Relaxed surfaces of BPd9 (P-31m)

Miller indices refer to the conventional cell with roughly a = 4.9 Å, c = 6.9 Å. A slab's termination, or an adsorbate's site, needn't be the most stable one. Unless it was free, the lattice is the bulk crystal's, which may come from another functional.

A (0001) slab (2 B and 18 Pd atoms, net moment 1 μB), relaxed in r2SCAN with the first 10 atoms held:
20
Lattice="4.8797 0 0 -2.4399 4.226 0 0 0 25.8937" pbc="T T F"
Pd 3.207 0 5.895
Pd 0.836 1.448 5.895
Pd -1.604 2.777 5.895
B 0 0 7.073
Pd 1.659 0 8.301
Pd -0.83 1.437 8.301
Pd 1.61 2.789 8.301
Pd 0 0 10.564
Pd 2.44 1.409 10.564
Pd 0 2.817 10.564
Pd 3.214 0 12.824
Pd 0.833 1.442 12.824
Pd -1.607 2.784 12.824
B 0 0 14.037
Pd 1.667 0 15.228
Pd -0.834 1.444 15.228
Pd 1.606 2.782 15.228
Pd 0 0 17.473
Pd 2.44 1.409 17.502
Pd 0 2.817 17.502
